Relaxed structures from a DFT study of the intrinsic stacking fault on (111) in a random fcc Cu0.833Zn0.167 alloy

They can include metastable forms and reference structures, such as a clean host or a free molecule. Learned potentials proposed many of the starting structures, and made any amorphous part.

The alloy (Cu60Zn12), relaxed in r2SCAN:
72
Lattice="7.657 -4.4208 0 0 8.8415 0 -1.2762 0.7368 12.5108" pbc="T T T"
Zn 3.781 -0.726 1.018
Cu 6.39 -0.737 1.046
Cu 1.297 3.67 1.047
Cu 0.018 1.476 1.066
Cu 2.538 1.483 1.058
Cu 5.094 1.48 1.07
Cu 3.83 3.67 1.062
Cu 6.39 3.681 1.08
Cu 0.008 5.889 1.069
Cu 2.55 5.871 1.073
Zn 5.126 5.867 1.057
Cu 1.256 8.11 1.076
Zn 5.078 -0.002 3.143
Cu 1.289 2.192 3.15
Cu 3.815 2.223 3.134
Cu 6.391 2.224 3.141
Zn 0.061 4.403 3.119
Cu 5.109 4.424 3.147
Cu 1.286 6.643 3.149
Cu 6.395 -2.225 3.154
Cu -0.002 0.002 3.155
Cu 2.529 0.003 3.152
Cu 2.578 4.419 3.152
Cu 3.82 6.623 3.152
Cu 6.39 -3.671 5.229
Cu 2.546 -1.469 5.221
Cu 5.104 -1.481 5.224
Cu 1.27 0.735 5.223
Cu 3.806 0.75 5.224
Cu 0.017 2.93 5.237
Cu 2.537 2.954 5.224
Zn 5.085 2.989 5.229
Cu 1.3 5.171 5.24
Cu 3.823 5.181 5.225
Cu 0.019 7.385 5.23
Zn 6.414 0.753 5.261
Zn 3.791 -0.733 7.315
Cu 0.005 1.454 7.31
Cu 2.521 1.482 7.291
Cu 5.1 1.481 7.321
Cu 1.29 3.69 7.317
Cu 3.812 3.694 7.306
Cu 6.392 3.682 7.309
Cu 0.02 5.908 7.339
Cu 2.55 5.89 7.31
Cu 5.104 5.891 7.296
Cu 1.259 8.103 7.306
Zn 6.416 -0.76 7.358
Cu 3.824 -2.204 9.401
Cu 6.393 -2.208 9.416
Cu 0.01 0.001 9.383
Cu 2.526 -0.012 9.399
Cu 5.109 -0.01 9.419
Cu 1.25 2.218 9.387
Zn 3.78 2.177 9.376
Cu 6.38 2.202 9.396
Cu 0.009 4.43 9.42
Cu 2.536 4.431 9.394
Zn 5.117 4.461 9.374
Cu 1.286 6.626 9.385
Cu 6.384 -3.673 11.495
Cu 2.571 -1.485 11.462
Cu 5.116 -1.48 11.478
Cu 3.828 0.718 11.478
Cu 6.388 0.72 11.49
Cu 1.263 0.762 11.461
Cu -0.007 2.949 11.482
Cu 2.524 2.946 11.487
Zn 5.082 2.932 11.535
Cu 1.285 5.145 11.482
Cu 3.817 5.149 11.479
Zn 0.04 7.364 11.481

The alloy (Cu60Zn12), relaxed in r2SCAN:
72
Lattice="7.657 -4.4208 0 0 8.8415 0 0 -1.4736 12.511" pbc="T T T"
Zn 6.395 -3.741 1.028
Zn 5.064 -1.443 1.024
Cu 1.294 0.724 1.037
Cu 3.815 0.759 1.049
Cu 0.003 2.944 1.05
Cu 2.558 2.956 1.036
Cu 3.812 5.152 1.049
Cu 2.542 -1.473 1.062
Cu 6.384 0.726 1.074
Cu 5.083 2.933 1.072
Cu 1.283 5.142 1.065
Cu 0.02 7.342 1.08
Cu 3.803 -2.213 3.149
Cu 2.563 -0.019 3.145
Cu 5.088 0.023 3.132
Zn 1.339 2.201 3.113
Cu 3.852 2.215 3.148
Cu 6.385 2.228 3.138
Cu 0.012 4.439 3.136
Cu 2.562 4.429 3.141
Cu 5.094 4.414 3.149
Zn 6.347 -2.205 3.158
Cu 0.015 -0.014 3.15
Cu 1.278 6.628 3.152
Cu 6.383 -3.687 5.226
Cu 2.546 -1.473 5.228
Cu 5.076 -1.454 5.224
Cu 1.294 0.724 5.234
Cu 3.809 0.746 5.224
Zn 6.361 0.783 5.221
Cu 2.58 2.961 5.239
Cu 5.099 2.973 5.228
Cu 1.298 5.174 5.229
Cu 3.823 5.163 5.219
Cu 0.01 7.382 5.229
Zn 0.035 2.965 5.256
Zn 5.067 -2.944 7.311
Cu 1.282 -0.754 7.308
Cu 3.796 -0.727 7.292
Cu 6.378 -0.73 7.316
Cu 2.566 1.479 7.317
Cu 5.087 1.485 7.298
Cu 1.297 3.695 7.333
Cu 3.826 3.681 7.31
Cu 6.381 3.683 7.29
Cu 0.013 5.892 7.305
Cu 2.537 5.893 7.304
Zn 0.04 1.448 7.36
Cu 3.804 -2.223 9.399
Cu 6.385 -2.22 9.419
Cu 0.014 0.001 9.417
Cu 2.526 0.003 9.393
Zn 5.057 -0.03 9.37
Cu 1.285 2.218 9.424
Cu 3.811 2.22 9.39
Zn 6.393 2.251 9.366
Cu 0.001 4.411 9.394
Cu 2.561 4.413 9.383
Cu 5.1 4.428 9.402
Cu 1.293 6.631 9.379
Cu 6.388 -3.691 11.472
Cu 2.561 -1.464 11.473
Cu 5.096 -1.482 11.469
Cu 1.275 0.735 11.483
Cu 3.8 0.738 11.478
Zn 6.359 0.72 11.536
Cu 0.004 2.927 11.491
Cu 2.557 2.933 11.476
Cu 5.083 2.943 11.473
Zn 1.318 5.146 11.478
Cu 3.838 5.147 11.46
Cu 0.024 7.364 11.472

The alloy (Cu60Zn12), relaxed in r2SCAN:
72
Lattice="7.657 -4.4208 0 0 8.8415 0 1.2762 0.7368 12.5086" pbc="T T T"
Zn 5.068 -1.464 1.026
Cu 7.661 -1.479 1.04
Cu 1.295 0.739 1.05
Cu 3.822 0.752 1.046
Cu 2.561 2.939 1.032
Cu 3.813 5.145 1.044
Cu 1.281 5.152 1.05
Cu 6.38 0.73 1.071
Cu 5.087 2.937 1.067
Cu 7.674 2.937 1.075
Zn 6.401 5.121 1.053
Cu 2.543 7.375 1.056
Cu 7.668 -2.968 3.147
Cu 3.814 -0.726 3.139
Cu 2.568 1.459 3.13
Cu 5.095 1.487 3.141
Cu 7.659 1.483 3.125
Zn 1.319 3.655 3.107
Cu 3.844 3.688 3.134
Cu 6.37 3.676 3.141
Cu 2.57 5.912 3.125
Cu 5.098 5.884 3.141
Cu 1.286 8.111 3.133
Zn 6.363 -0.733 3.174
Cu 5.082 -1.482 5.228
Cu 7.663 -1.478 5.227
Cu 3.827 0.733 5.223
Cu 1.291 0.753 5.226
Cu 6.363 0.764 5.227
Cu 2.577 2.928 5.226
Cu 5.089 2.957 5.226
Zn 7.636 2.997 5.219
Zn 1.3 5.174 5.218
Cu 3.842 5.158 5.232
Cu 6.369 5.183 5.222
Cu 2.567 7.383 5.227
Cu 7.657 -2.949 7.292
Cu 3.811 -0.738 7.31
Zn 6.341 -0.732 7.304
Cu 2.558 1.458 7.313
Cu 5.072 1.482 7.293
Cu 7.659 1.481 7.307
Zn 1.314 3.664 7.345
Cu 3.841 3.687 7.318
Cu 6.364 3.696 7.299
Cu 2.568 5.904 7.321
Cu 5.1 5.886 7.314
Cu 1.287 8.103 7.304
Cu 6.374 -2.202 9.398
Cu 2.567 0.003 9.377
Cu 5.081 -0.012 9.4
Cu 7.661 -0.009 9.409
Cu 1.289 2.216 9.415
Cu 3.806 2.214 9.396
Zn 6.338 2.18 9.362
Cu 2.56 4.43 9.414
Cu 5.088 4.43 9.391
Zn 7.67 4.463 9.364
Cu 1.277 6.621 9.388
Cu 3.833 6.622 9.378
Cu 5.111 -1.484 11.457
Cu 7.662 -1.478 11.468
Cu 1.296 0.741 11.475
Cu 6.375 0.726 11.469
Cu 3.834 0.75 11.476
Cu 2.553 2.948 11.48
Cu 5.084 2.949 11.478
Zn 7.637 2.934 11.53
Cu 1.281 5.138 11.486
Cu 3.834 5.142 11.474
Cu 6.366 5.16 11.472
Zn 2.591 7.361 11.47

The alloy (Cu60Zn12), relaxed in r2SCAN:
72
Lattice="7.657 -4.4208 0 0 8.8415 0 -1.2762 0.7368 12.5109" pbc="T T T"
Zn 5.062 -1.467 1.015
Cu 3.823 0.749 1.045
Cu 0.008 2.943 1.032
Cu 2.561 2.938 1.028
Cu 3.808 5.146 1.046
Zn 6.399 5.125 1.046
Cu 1.28 5.151 1.042
Cu 2.541 -1.468 1.057
Cu 1.294 0.737 1.052
Cu 6.383 0.732 1.065
Cu 5.091 2.938 1.071
Cu 0.015 7.357 1.077
Cu 1.279 -0.735 3.135
Cu 3.807 -0.734 3.136
Zn 6.354 -0.747 3.149
Cu 0.013 1.457 3.138
Cu 2.567 1.459 3.121
Cu 5.095 1.48 3.131
Zn 1.337 3.667 3.102
Cu 3.852 3.684 3.128
Cu 6.386 3.684 3.139
Cu 0.011 5.902 3.128
Cu 2.559 5.909 3.128
Cu 5.096 5.88 3.136
Cu 3.829 -2.21 5.203
Cu 6.381 -2.229 5.224
Cu 0.009 0.016 5.215
Cu 2.542 0.01 5.2
Cu 5.089 0.003 5.223
Cu 1.287 2.2 5.219
Cu 3.813 2.215 5.21
Zn 6.367 2.248 5.222
Cu 2.581 4.432 5.216
Cu 5.102 4.436 5.215
Cu 1.295 6.652 5.218
Zn 0.05 4.43 5.255
Cu 5.096 -2.942 7.287
Zn 3.781 -0.736 7.3
Zn 6.395 -0.745 7.346
Cu 0.003 1.465 7.311
Cu 2.528 1.474 7.29
Cu 5.101 1.484 7.301
Cu 1.302 3.677 7.326
Cu 3.828 3.689 7.287
Cu 6.387 3.698 7.302
Cu 0.008 5.911 7.329
Cu 2.545 5.881 7.305
Cu 1.255 8.106 7.304
Cu 3.818 -2.201 9.395
Cu 6.393 -2.202 9.409
Cu 0.014 0.004 9.382
Cu 2.527 -0.012 9.399
Cu 5.103 -0.004 9.404
Cu 1.254 2.213 9.4
Zn 3.785 2.181 9.362
Cu 6.379 2.206 9.389
Cu 0.006 4.429 9.411
Cu 2.539 4.43 9.396
Zn 5.116 4.47 9.364
Cu 1.279 6.624 9.38
Cu 6.402 -3.676 11.474
Cu 5.109 -1.477 11.458
Cu 3.822 0.726 11.467
Cu 6.382 0.718 11.478
Cu 1.283 0.751 11.477
Cu 0.001 2.947 11.478
Cu 2.533 2.948 11.482
Zn 5.083 2.938 11.526
Cu 1.279 5.142 11.473
Cu 3.812 5.161 11.475
Zn 0.037 7.363 11.473
Cu 2.557 7.357 11.453

The alloy (Cu60Zn12), relaxed in r2SCAN:
72
Lattice="7.657 -4.4208 0 0 8.8415 0 0 -1.4736 12.5122" pbc="T T T"
Zn 6.398 -3.714 1.043
Zn 5.06 -1.463 1.005
Cu 1.296 0.738 1.05
Cu 3.822 0.751 1.044
Cu 0.007 2.945 1.028
Cu 2.561 2.939 1.03
Cu 3.808 5.147 1.044
Cu 1.277 5.151 1.04
Cu 2.54 -1.467 1.058
Cu 6.383 0.734 1.06
Cu 5.089 2.943 1.064
Cu 0.015 7.36 1.073
Cu 5.093 -2.958 3.134
Cu 1.28 -0.735 3.138
Cu 3.807 -0.732 3.134
Zn 6.35 -0.744 3.137
Cu 0.015 1.46 3.138
Cu 2.567 1.458 3.127
Cu 5.094 1.486 3.122
Zn 1.333 3.667 3.105
Cu 3.85 3.686 3.132
Cu 6.385 3.685 3.139
Cu 0.008 5.905 3.122
Cu 2.556 5.906 3.124
Cu 3.816 -2.212 5.193
Cu 6.386 -2.23 5.214
Cu 0.013 0.011 5.211
Cu 2.552 0.001 5.207
Cu 5.081 0.01 5.211
Cu 1.298 2.19 5.22
Cu 3.813 2.215 5.205
Zn 6.361 2.249 5.223
Zn 0.032 4.432 5.25
Cu 2.575 4.429 5.216
Cu 5.097 4.441 5.211
Cu 1.294 6.646 5.208
Cu 6.381 -3.715 7.3
Cu 2.542 -1.47 7.287
Zn 5.068 -1.508 7.266
Cu 1.289 0.718 7.3
Cu 6.373 0.737 7.315
Cu 3.808 0.751 7.288
Zn 0.038 2.91 7.343
Cu 2.562 2.948 7.298
Cu 5.078 2.957 7.291
Cu 3.816 5.146 7.294
Cu 1.293 5.172 7.319
Cu 0.021 7.377 7.291
Cu 3.803 -2.23 9.387
Cu 6.374 -2.218 9.396
Cu 0.014 0.027 9.392
Cu 2.532 0.001 9.395
Zn 5.058 -0.013 9.389
Cu 1.291 2.204 9.41
Cu 3.814 2.22 9.386
Zn 6.396 2.273 9.359
Cu 0.001 4.424 9.403
Cu 2.555 4.405 9.379
Cu 5.093 4.439 9.383
Cu 1.29 6.644 9.377
Cu 6.387 -3.686 11.453
Cu 2.563 -1.46 11.479
Cu 5.098 -1.481 11.465
Cu 1.277 0.737 11.48
Cu 3.804 0.743 11.483
Zn 6.363 0.734 11.528
Cu 0.002 2.929 11.476
Cu 2.555 2.932 11.478
Cu 5.086 2.955 11.469
Cu 3.832 5.147 11.452
Zn 1.317 5.158 11.473
Cu 0.024 7.382 11.471

The alloy (Cu60Zn12), relaxed in r2SCAN:
72
Lattice="7.657 -4.4208 0 0 8.8415 0 1.2762 0.7368 12.5081" pbc="T T T"
Zn 5.06 -1.464 1.004
Cu 7.666 -1.479 1.032
Cu 3.82 0.751 1.043
Cu 2.562 2.934 1.031
Cu 1.277 5.149 1.039
Cu 3.808 5.145 1.049
Zn 6.398 5.128 1.044
Cu 1.294 0.738 1.056
Cu 6.384 0.739 1.051
Cu 5.092 2.942 1.056
Cu 7.67 2.936 1.066
Cu 2.539 7.373 1.063
Cu 7.67 -2.962 3.141
Cu 3.806 -0.73 3.133
Zn 6.349 -0.742 3.13
Cu 2.566 1.455 3.13
Cu 5.093 1.487 3.114
Cu 7.664 1.485 3.12
Zn 1.334 3.665 3.102
Cu 3.85 3.686 3.131
Cu 6.385 3.685 3.132
Cu 2.556 5.906 3.128
Cu 5.094 5.884 3.134
Cu 1.276 8.106 3.135
Cu 6.381 -2.219 5.211
Cu 2.548 0 5.209
Cu 5.08 0.016 5.206
Zn 7.689 0.015 5.246
Cu 1.297 2.191 5.222
Cu 3.813 2.218 5.205
Zn 6.36 2.251 5.217
Cu 2.576 4.431 5.22
Cu 5.098 4.444 5.209
Cu 7.666 4.432 5.211
Cu 1.292 6.648 5.212
Cu 3.821 6.636 5.2
Zn 5.069 -1.471 7.294
Zn 7.698 -1.499 7.34
Cu 1.282 0.716 7.293
Cu 6.377 0.743 7.305
Cu 3.802 0.751 7.276
Cu 7.669 2.945 7.295
Cu 2.569 2.953 7.299
Cu 5.085 2.957 7.287
Cu 1.299 5.17 7.317
Cu 3.825 5.154 7.289
Cu 6.381 5.152 7.277
Cu 2.535 7.366 7.286
Zn 6.375 3.718 9.349
Cu 7.666 -2.948 9.401
Cu 3.811 -0.735 9.371
Cu 6.39 -0.747 9.399
Zn 5.079 1.449 9.381
Cu 2.533 1.479 9.375
Cu 7.669 1.461 9.375
Cu 1.289 3.691 9.4
Cu 3.811 3.693 9.379
Cu 2.557 5.89 9.374
Cu 5.092 5.898 9.383
Cu 1.284 8.106 9.373
Cu 5.106 -1.484 11.448
Cu 7.667 -1.474 11.458
Cu 1.292 0.742 11.468
Cu 3.827 0.741 11.482
Cu 6.381 0.733 11.463
Cu 2.553 2.94 11.469
Zn 7.64 2.941 11.491
Cu 5.089 2.951 11.472
Cu 1.278 5.139 11.468
Cu 3.829 5.138 11.471
Cu 6.366 5.171 11.467
Zn 2.585 7.36 11.469

The alloy (Cu60Zn12), relaxed in r2SCAN:
72
Lattice="7.6555 -4.4199 0 0 8.8398 0 -1.2759 0.7367 12.5072" pbc="T T T"
Zn 5.158 -2.954 1.034
Zn 2.527 5.87 1.012
Cu 1.288 -0.731 1.073
Cu 3.831 -0.73 1.054
Cu 6.386 -0.723 1.057
Cu 0.026 1.48 1.09
Cu 2.566 1.466 1.072
Cu 5.099 1.469 1.058
Cu 1.274 3.674 1.075
Cu 3.831 3.658 1.057
Cu 6.382 3.661 1.071
Cu -0.023 5.889 1.057
Cu 5.096 0.013 3.122
Cu 3.815 2.211 3.137
Cu 6.354 2.213 3.132
Cu 0.002 4.399 3.133
Cu 2.554 4.406 3.149
Cu 5.109 4.423 3.136
Zn 3.852 -2.186 3.186
Cu 6.399 -2.195 3.158
Cu -0.01 0.02 3.154
Cu 2.544 0.024 3.152
Cu 1.283 2.209 3.156
Zn 1.221 6.639 3.171
Cu 6.385 -3.664 5.227
Cu 2.54 -1.45 5.24
Cu 5.104 -1.475 5.246
Cu 1.27 0.74 5.235
Cu 3.809 0.734 5.225
Zn 6.376 0.694 5.195
Cu 0.013 2.926 5.228
Cu 2.533 2.939 5.227
Zn 5.08 2.98 5.222
Cu 1.28 5.14 5.235
Cu 3.822 5.163 5.231
Cu -0.009 7.391 5.242
Cu 5.122 -2.937 7.302
Cu 6.388 -0.754 7.31
Cu 1.278 -0.716 7.316
Cu 3.831 -0.722 7.307
Cu 0.006 1.473 7.308
Cu 2.545 1.468 7.307
Cu 5.086 1.479 7.312
Cu 1.273 3.663 7.316
Cu 3.807 3.666 7.307
Cu 6.38 3.708 7.314
Zn -0.014 5.911 7.342
Zn 2.586 5.9 7.319
Cu 3.826 -2.206 9.406
Cu 6.393 -2.221 9.383
Cu 0.015 -0.002 9.387
Cu 2.545 0 9.388
Zn 5.104 0 9.4
Cu 1.282 2.199 9.381
Cu 3.805 2.201 9.391
Cu 6.379 2.215 9.41
Cu 0.008 4.417 9.397
Cu 2.532 4.407 9.401
Zn 5.079 4.404 9.37
Cu 1.283 6.639 9.413
Cu 2.562 -1.462 11.466
Cu 5.119 -1.466 11.479
Cu 1.296 0.727 11.472
Cu 3.827 0.737 11.484
Cu 6.39 0.751 11.491
Cu 2.568 2.936 11.478
Cu 5.089 2.924 11.488
Zn 0.031 2.971 11.487
Cu 3.814 5.146 11.471
Zn 6.379 5.132 11.51
Cu 1.289 5.159 11.461
Cu -0.003 7.363 11.466

The alloy (Cu60Zn12), relaxed in r2SCAN:
72
Lattice="7.6555 -4.4199 0 0 8.8398 0 0 -1.4733 12.5084" pbc="T T T"
Cu 2.545 -1.454 1.045
Cu 5.104 -1.445 1.041
Zn 3.795 5.185 1.015
Zn 6.419 -3.667 1.066
Cu 1.309 0.731 1.068
Cu 3.83 0.741 1.052
Cu 6.367 0.734 1.051
Cu 2.563 2.944 1.056
Cu 5.105 2.94 1.053
Cu 0.005 2.973 1.063
Cu 1.253 5.166 1.053
Cu 0.005 7.349 1.059
Cu 3.817 -2.196 3.141
Cu 6.361 -2.197 3.132
Cu 2.556 -0.007 3.146
Cu 5.086 -0.001 3.131
Cu 7.629 0.011 3.13
Cu 1.272 2.185 3.13
Cu 3.824 2.185 3.147
Cu 6.387 2.207 3.124
Cu 1.272 6.647 3.144
Cu 0.021 -0.003 3.156
Zn 2.493 4.405 3.166
Zn 5.123 4.398 3.195
Cu 6.378 -3.688 5.243
Cu 2.545 -1.476 5.231
Cu 5.08 -1.481 5.226
Zn 7.652 -1.517 5.197
Cu 1.286 0.712 5.226
Cu 3.803 0.722 5.227
Zn 6.352 0.766 5.217
Cu 2.556 2.924 5.239
Cu 5.098 2.938 5.237
Cu 1.268 5.176 5.234
Cu 3.817 5.17 5.231
Cu 0.003 7.377 5.227
Cu 5.108 -2.937 7.306
Cu 1.282 -0.739 7.301
Cu 3.821 -0.743 7.305
Cu 6.36 -0.733 7.308
Cu 0.01 1.456 7.31
Cu 2.548 1.452 7.316
Cu 5.08 1.45 7.307
Zn 1.262 3.698 7.343
Zn 3.864 3.685 7.317
Cu 6.399 3.69 7.294
Cu 0.003 5.91 7.31
Cu 2.558 5.907 7.308
Cu 3.823 -2.207 9.386
Zn 6.383 -2.209 9.398
Cu 0.014 -0.01 9.378
Cu 2.56 -0.007 9.379
Cu 5.084 -0.006 9.396
Cu 1.286 2.211 9.399
Cu 3.808 2.201 9.406
Zn 6.354 2.196 9.36
Cu 0.003 4.427 9.416
Cu 2.564 4.428 9.414
Cu 5.104 4.425 9.406
Cu 1.302 6.623 9.377
Cu 6.382 -3.675 11.482
Cu 2.582 -1.473 11.466
Cu 5.102 -1.465 11.478
Cu 3.846 0.737 11.478
Cu 6.376 0.719 11.488
Zn 1.303 0.767 11.481
Cu 5.1 2.946 11.471
Cu 0.001 2.965 11.49
Cu 2.556 2.963 11.465
Cu 1.296 5.144 11.478
Cu 3.838 5.179 11.46
Zn 0.036 7.327 11.47

The alloy (Cu60Zn12), relaxed in r2SCAN:
72
Lattice="7.6555 -4.4199 0 0 8.8398 0 1.2759 0.7367 12.5102" pbc="T T T"
Cu 5.106 -1.458 1.048
Cu 3.836 0.738 1.047
Cu 5.11 2.924 1.045
Zn 3.801 5.141 1.001
Cu 1.258 5.15 1.044
Cu 2.552 7.385 1.032
Cu 7.657 -1.456 1.062
Cu 1.309 0.739 1.059
Cu 6.371 0.731 1.051
Cu 2.559 2.934 1.058
Cu 7.666 2.921 1.055
Zn 6.421 5.148 1.065
Cu 7.683 -2.939 3.144
Cu 3.827 -0.706 3.131
Cu 6.386 -0.716 3.139
Cu 2.563 1.477 3.134
Cu 5.095 1.476 3.13
Cu 7.624 1.47 3.12
Cu 1.276 3.665 3.126
Cu 3.825 3.677 3.136
Cu 6.365 3.673 3.136
Zn 2.511 5.926 3.131
Cu 1.267 8.129 3.123
Zn 5.131 5.926 3.193
Cu 7.631 -1.487 5.224
Cu 5.093 -1.443 5.234
Cu 3.82 0.746 5.226
Cu 6.347 0.742 5.225
Cu 1.288 0.753 5.22
Cu 2.549 2.926 5.223
Cu 5.078 2.944 5.223
Zn 7.637 2.979 5.217
Zn 1.234 5.098 5.225
Cu 3.819 5.142 5.232
Cu 6.388 5.158 5.229
Cu 2.561 7.391 5.223
Cu 7.673 -2.941 7.293
Cu 3.835 -0.716 7.311
Cu 6.382 -0.722 7.305
Cu 2.557 1.471 7.306
Cu 5.092 1.471 7.308
Cu 7.631 1.485 7.316
Cu 1.277 3.658 7.311
Cu 3.819 3.664 7.315
Cu 6.355 3.665 7.304
Zn 2.534 5.913 7.335
Zn 5.139 5.895 7.307
Cu 1.281 8.122 7.302
Cu 6.378 -2.207 9.399
Cu 2.577 -0.011 9.375
Cu 5.099 0.001 9.39
Zn 7.656 -0.001 9.4
Cu 1.287 2.197 9.378
Cu 3.833 2.202 9.378
Cu 6.358 2.203 9.397
Cu 2.557 4.419 9.395
Cu 5.084 4.408 9.403
Zn 7.634 4.4 9.352
Cu 1.281 6.633 9.414
Cu 3.84 6.637 9.405
Cu 5.114 -1.462 11.462
Cu 7.655 -1.473 11.485
Zn 1.313 0.687 11.466
Cu 3.857 0.73 11.468
Cu 6.379 0.738 11.488
Cu 5.12 2.942 11.479
Cu 7.653 2.922 11.486
Zn 2.578 2.973 11.479
Cu 6.382 5.148 11.46
Cu 1.273 5.169 11.496
Cu 3.829 5.166 11.456
Cu 2.574 7.346 11.476

The alloy (Cu60Zn12), relaxed in r2SCAN:
72
Lattice="7.6555 -4.4199 0 0 8.8398 0 -1.2759 0.7367 12.5111" pbc="T T T"
Cu 2.547 -1.461 1.036
Cu 5.101 -1.459 1.04
Cu 3.831 0.736 1.043
Cu 6.372 0.732 1.045
Cu 5.108 2.928 1.047
Cu 1.256 5.147 1.044
Zn 3.793 5.141 1.001
Zn 6.415 -3.684 1.055
Cu 1.304 0.735 1.067
Cu 2.559 2.932 1.058
Cu 0 2.966 1.059
Cu 0.006 7.343 1.054
Cu 1.262 -0.717 3.133
Cu 3.815 -0.713 3.12
Cu 6.371 -0.722 3.118
Cu 0.024 1.487 3.141
Cu 2.555 1.474 3.13
Cu 5.085 1.472 3.109
Cu 1.282 3.664 3.117
Cu 3.828 3.674 3.134
Cu 6.383 3.687 3.128
Cu -0.028 5.893 3.115
Zn 5.123 -2.917 3.187
Zn 2.495 5.91 3.162
Cu 3.824 -2.184 5.23
Cu 6.39 -2.217 5.235
Cu 0 0.019 5.218
Cu 2.546 0.004 5.21
Cu 5.087 -0.005 5.209
Cu 1.291 2.19 5.218
Cu 3.805 2.201 5.207
Zn 6.332 2.244 5.189
Zn 0.014 4.373 5.192
Cu 2.558 4.404 5.219
Cu 5.085 4.431 5.231
Cu 1.253 6.653 5.231
Cu 5.122 -2.933 7.292
Cu 1.288 -0.718 7.307
Cu 3.827 -0.72 7.3
Cu 6.373 -0.747 7.301
Cu 0.008 1.475 7.307
Cu 2.549 1.469 7.303
Cu 5.082 1.485 7.303
Cu 1.277 3.661 7.314
Cu 3.821 3.659 7.292
Cu 6.388 3.704 7.299
Zn 2.588 5.891 7.307
Zn -0.02 5.906 7.355
Zn 5.084 4.403 9.35
Cu 3.828 -2.206 9.397
Cu 6.394 -2.219 9.378
Cu 0.027 -0.011 9.377
Cu 2.549 0.003 9.393
Zn 5.103 0.003 9.393
Cu 1.284 2.199 9.382
Cu 3.807 2.202 9.396
Cu 6.383 2.218 9.415
Cu 0.006 4.414 9.394
Cu 2.536 4.407 9.397
Cu 1.288 6.637 9.408
Cu 2.56 -1.463 11.459
Cu 5.103 -1.47 11.478
Cu 1.303 0.731 11.47
Cu 3.827 0.738 11.486
Cu 6.376 0.749 11.487
Cu 2.569 2.944 11.477
Cu 5.098 2.924 11.483
Zn 0.026 2.973 11.481
Cu 3.829 5.148 11.458
Zn 6.415 5.111 11.462
Cu 1.276 5.164 11.453
Cu 0.018 7.346 11.48

The alloy (Cu60Zn12), relaxed in r2SCAN:
72
Lattice="7.6555 -4.4199 0 0 8.8398 0 0 -1.4733 12.5062" pbc="T T T"
Cu 2.546 -1.461 1.04
Cu 5.097 -1.461 1.035
Cu 3.832 0.736 1.049
Cu 6.372 0.732 1.04
Cu 5.111 2.93 1.048
Cu 1.254 5.148 1.037
Zn 3.793 5.143 0.999
Zn 6.416 -3.684 1.057
Cu 1.305 0.736 1.069
Cu 2.562 2.932 1.059
Cu 0 2.964 1.056
Cu 0.007 7.346 1.055
Cu 1.262 -0.719 3.136
Cu 3.814 -0.715 3.124
Cu 6.367 -0.724 3.11
Cu 0.022 1.486 3.146
Cu 2.556 1.475 3.135
Cu 5.088 1.475 3.111
Cu 7.626 1.474 3.108
Cu 1.281 3.665 3.116
Cu 3.829 3.676 3.138
Cu 6.384 3.682 3.135
Zn 5.12 -2.92 3.187
Zn 2.491 5.908 3.157
Cu 3.811 -2.19 5.231
Cu 6.381 -2.216 5.235
Cu 0.005 0.018 5.214
Cu 2.545 0.004 5.205
Cu 5.077 -0.003 5.199
Zn 7.652 -0.044 5.178
Cu 1.289 2.19 5.214
Cu 3.81 2.202 5.206
Zn 6.354 2.235 5.212
Cu 2.558 4.404 5.222
Cu 5.099 4.426 5.223
Cu 1.261 6.65 5.227
Cu 6.398 -3.692 7.294
Cu 5.104 -1.458 7.29
Cu 2.55 -1.448 7.297
Cu 1.284 0.736 7.292
Cu 3.822 0.735 7.29
Cu 6.36 0.712 7.287
Cu 0.009 2.929 7.297
Cu 2.552 2.929 7.298
Cu 5.083 2.937 7.292
Zn 1.262 5.163 7.328
Zn 3.861 5.162 7.31
Cu 0.003 7.39 7.301
Zn 6.361 2.196 9.347
Cu 3.822 -2.199 9.395
Zn 6.377 -2.205 9.385
Cu 0.014 0.003 9.378
Cu 2.561 0.002 9.377
Cu 5.085 -0.004 9.389
Cu 1.287 2.219 9.372
Cu 3.813 2.203 9.385
Cu 0.007 4.415 9.403
Cu 2.562 4.41 9.398
Cu 5.106 4.41 9.394
Cu 1.305 6.633 9.389
Cu 6.376 -3.678 11.474
Cu 2.581 -1.474 11.475
Cu 5.102 -1.469 11.481
Cu 7.655 -1.463 11.479
Cu 3.848 0.735 11.476
Cu 6.379 0.716 11.477
Zn 1.304 0.768 11.472
Cu 5.103 2.939 11.456
Cu 2.554 2.953 11.45
Cu 1.297 5.138 11.476
Cu 3.833 5.168 11.453
Zn 0.036 7.326 11.461
